Relaxed structures from a DFT study of AlH2F adsorbed on Rh(111)

They can include metastable forms and reference structures, such as a clean host or a free molecule. Learned potentials proposed many of the starting structures, and made any amorphous part.

A slab (AlFH2Rh64), relaxed in rev-vdW-DF2 with the first 32 atoms held:
68
Lattice="10.7803 0 0 -5.3901 9.336 0 0 0 22.5" pbc="T T F"
Rh 0 1.556 6
Rh 2.695 1.556 6
Rh 5.39 1.556 6
Rh 8.085 1.556 6
Rh -1.347 3.89 6
Rh 1.347 3.89 6
Rh 4.043 3.89 6
Rh 6.738 3.89 6
Rh -2.695 6.224 6
Rh 0 6.224 6
Rh 2.695 6.224 6
Rh 5.39 6.224 6
Rh -4.043 8.558 6
Rh -1.348 8.558 6
Rh 1.348 8.558 6
Rh 4.043 8.558 6
Rh 1.347 0.778 8.2
Rh 4.043 0.778 8.2
Rh 6.738 0.778 8.2
Rh 9.433 0.778 8.2
Rh 0 3.112 8.2
Rh 2.695 3.112 8.2
Rh 5.39 3.112 8.2
Rh 8.085 3.112 8.2
Rh -1.347 5.446 8.2
Rh 1.347 5.446 8.2
Rh 4.043 5.446 8.2
Rh 6.738 5.446 8.2
Rh -2.695 7.78 8.2
Rh 0 7.78 8.2
Rh 2.695 7.78 8.2
Rh 5.39 7.78 8.2
Rh 9.423 2.341 10.345
Rh 0.003 0.006 10.378
Rh 2.687 0.009 10.385
Rh 5.38 0.006 10.362
Rh 8.084 0.003 10.363
Rh 1.348 2.326 10.388
Rh 4.037 2.338 10.363
Rh 6.728 2.335 10.371
Rh -2.698 4.671 10.365
Rh 0.002 4.662 10.367
Rh 2.688 4.663 10.37
Rh 5.382 4.667 10.366
Rh -4.046 7.016 10.378
Rh -1.354 7.011 10.367
Rh 1.343 7.004 10.362
Rh 4.039 7.008 10.366
Rh 5.402 1.562 12.533
Rh 8.085 1.559 12.527
Rh -1.354 3.89 12.527
Rh 1.333 3.91 12.546
Rh 4.044 3.906 12.53
Rh 6.735 3.895 12.53
Rh -2.696 6.216 12.528
Rh -0.004 6.224 12.527
Rh 2.688 6.229 12.53
Rh 5.382 6.22 12.526
Rh -1.334 8.544 12.527
Rh 1.344 8.56 12.526
Rh 4.021 8.56 12.533
Rh -0.034 1.571 12.556
Rh 2.72 1.569 12.642
Rh -4.054 8.533 12.57
H 3.221 1.639 14.175
Al 1.306 1.198 14.669
F -4.036 8.833 14.966
H 1.062 2.072 15.969

A slab (AlFH2Rh64), relaxed in rev-vdW-DF2 with the first 32 atoms held:
68
Lattice="10.7803 0 0 -5.3901 9.336 0 0 0 22.5" pbc="T T F"
Rh 0 1.556 6
Rh 2.695 1.556 6
Rh 5.39 1.556 6
Rh 8.085 1.556 6
Rh -1.347 3.89 6
Rh 1.347 3.89 6
Rh 4.043 3.89 6
Rh 6.738 3.89 6
Rh -2.695 6.224 6
Rh 0 6.224 6
Rh 2.695 6.224 6
Rh 5.39 6.224 6
Rh -4.043 8.558 6
Rh -1.348 8.558 6
Rh 1.348 8.558 6
Rh 4.043 8.558 6
Rh 1.347 0.778 8.2
Rh 4.043 0.778 8.2
Rh 6.738 0.778 8.2
Rh 9.433 0.778 8.2
Rh 0 3.112 8.2
Rh 2.695 3.112 8.2
Rh 5.39 3.112 8.2
Rh 8.085 3.112 8.2
Rh -1.347 5.446 8.2
Rh 1.347 5.446 8.2
Rh 4.043 5.446 8.2
Rh 6.738 5.446 8.2
Rh -2.695 7.78 8.2
Rh 0 7.78 8.2
Rh 2.695 7.78 8.2
Rh 5.39 7.78 8.2
Rh -0.004 0.005 10.363
Rh 2.7 0.007 10.361
Rh 5.38 0.016 10.376
Rh 8.076 0.007 10.363
Rh 1.351 2.343 10.359
Rh 4.035 2.337 10.393
Rh 6.719 2.339 10.375
Rh 9.423 2.336 10.369
Rh 0.004 4.669 10.369
Rh 2.698 4.661 10.376
Rh 5.38 4.659 10.378
Rh 8.072 4.668 10.369
Rh -1.35 7.014 10.369
Rh 1.347 7.007 10.371
Rh 4.039 7.002 10.363
Rh 6.729 7.004 10.368
Rh -0.007 1.561 12.529
Rh 8.104 1.565 12.532
Rh -1.353 3.898 12.531
Rh 1.32 3.9 12.536
Rh 6.759 3.911 12.531
Rh -2.696 6.231 12.53
Rh -0.012 6.232 12.531
Rh 2.677 6.247 12.531
Rh 5.396 6.25 12.53
Rh 1.348 8.545 12.53
Rh -4.051 8.566 12.531
Rh -1.361 8.552 12.534
Rh 4.038 8.565 12.525
Rh 2.635 1.535 12.558
Rh 4.033 3.96 12.647
Rh 5.443 1.528 12.651
H 5.808 1.406 14.216
H 4.079 4.346 14.21
Al 3.999 2.32 14.455
F 3.879 2.253 16.105

A slab (AlFH2Rh64), relaxed in rev-vdW-DF2 with the first 32 atoms held:
68
Lattice="10.7803 0 0 -5.3901 9.336 0 0 0 22.5" pbc="T T F"
Rh 0 1.556 6
Rh 2.695 1.556 6
Rh 5.39 1.556 6
Rh 8.085 1.556 6
Rh -1.347 3.89 6
Rh 1.347 3.89 6
Rh 4.043 3.89 6
Rh 6.738 3.89 6
Rh -2.695 6.224 6
Rh 0 6.224 6
Rh 2.695 6.224 6
Rh 5.39 6.224 6
Rh -4.043 8.558 6
Rh -1.348 8.558 6
Rh 1.348 8.558 6
Rh 4.043 8.558 6
Rh 1.347 0.778 8.2
Rh 4.043 0.778 8.2
Rh 6.738 0.778 8.2
Rh 9.433 0.778 8.2
Rh 0 3.112 8.2
Rh 2.695 3.112 8.2
Rh 5.39 3.112 8.2
Rh 8.085 3.112 8.2
Rh -1.347 5.446 8.2
Rh 1.347 5.446 8.2
Rh 4.043 5.446 8.2
Rh 6.738 5.446 8.2
Rh -2.695 7.78 8.2
Rh 0 7.78 8.2
Rh 2.695 7.78 8.2
Rh 5.39 7.78 8.2
Rh 1.341 2.337 10.345
Rh 0.006 0.001 10.366
Rh 2.704 0.005 10.385
Rh 5.377 0.007 10.391
Rh 8.07 0.004 10.366
Rh 4.043 2.324 10.385
Rh 6.728 2.334 10.368
Rh 9.425 2.333 10.371
Rh -0.004 4.675 10.371
Rh 2.698 4.662 10.366
Rh 5.384 4.663 10.368
Rh 8.078 4.672 10.372
Rh -4.042 7.01 10.368
Rh -1.352 7.01 10.368
Rh 1.336 7.013 10.366
Rh 4.038 7.005 10.362
Rh -0.004 1.56 12.527
Rh 8.099 1.561 12.532
Rh -1.351 3.892 12.531
Rh 1.341 3.892 12.527
Rh 4.028 3.914 12.542
Rh 6.739 3.904 12.529
Rh -2.707 6.215 12.529
Rh 0.002 6.21 12.532
Rh 2.691 6.224 12.525
Rh 5.382 6.229 12.527
Rh 1.374 8.543 12.533
Rh -4.07 8.559 12.542
Rh 4.04 8.561 12.525
Rh 2.648 1.583 12.561
Rh 5.426 1.584 12.654
Rh -1.354 8.513 12.653
H 5.809 1.704 14.215
H -1.265 8.12 14.214
Al 3.992 0.807 14.479
F 3.872 0.876 16.128

A slab (AlFH2Rh64), relaxed in rev-vdW-DF2 with the first 32 atoms held:
68
Lattice="10.7803 0 0 -5.3901 9.336 0 0 0 22.5" pbc="T T F"
Rh 0 1.556 6
Rh 2.695 1.556 6
Rh 5.39 1.556 6
Rh 8.085 1.556 6
Rh -1.347 3.89 6
Rh 1.347 3.89 6
Rh 4.043 3.89 6
Rh 6.738 3.89 6
Rh -2.695 6.224 6
Rh 0 6.224 6
Rh 2.695 6.224 6
Rh 5.39 6.224 6
Rh -4.043 8.558 6
Rh -1.348 8.558 6
Rh 1.348 8.558 6
Rh 4.043 8.558 6
Rh 1.347 0.778 8.2
Rh 4.043 0.778 8.2
Rh 6.738 0.778 8.2
Rh 9.433 0.778 8.2
Rh 0 3.112 8.2
Rh 2.695 3.112 8.2
Rh 5.39 3.112 8.2
Rh 8.085 3.112 8.2
Rh -1.347 5.446 8.2
Rh 1.347 5.446 8.2
Rh 4.043 5.446 8.2
Rh 6.738 5.446 8.2
Rh -2.695 7.78 8.2
Rh 0 7.78 8.2
Rh 2.695 7.78 8.2
Rh 5.39 7.78 8.2
Rh 0.005 0.007 10.361
Rh 2.685 0.016 10.376
Rh 5.381 0.007 10.362
Rh 8.082 0.005 10.363
Rh -1.344 2.343 10.359
Rh 1.34 2.337 10.393
Rh 4.023 2.339 10.375
Rh 6.729 2.336 10.369
Rh -2.691 4.668 10.369
Rh 0.004 4.661 10.376
Rh 2.685 4.659 10.378
Rh 5.377 4.667 10.369
Rh -4.045 7.014 10.368
Rh -1.348 7.007 10.371
Rh 1.344 7.002 10.363
Rh 4.034 7.004 10.368
Rh 5.408 1.565 12.532
Rh 8.078 1.561 12.529
Rh -1.375 3.899 12.536
Rh 4.063 3.911 12.531
Rh 6.733 3.898 12.53
Rh -2.707 6.231 12.531
Rh -0.018 6.247 12.531
Rh 2.7 6.249 12.53
Rh 5.389 6.231 12.53
Rh -1.347 8.545 12.53
Rh -4.056 8.551 12.534
Rh 1.344 8.565 12.525
Rh 4.034 8.565 12.531
Rh -0.06 1.535 12.558
Rh 1.338 3.96 12.649
Rh 2.748 1.527 12.652
H 3.111 1.41 14.218
H 1.39 4.343 14.214
Al 1.3 2.317 14.456
F 1.172 2.243 16.105
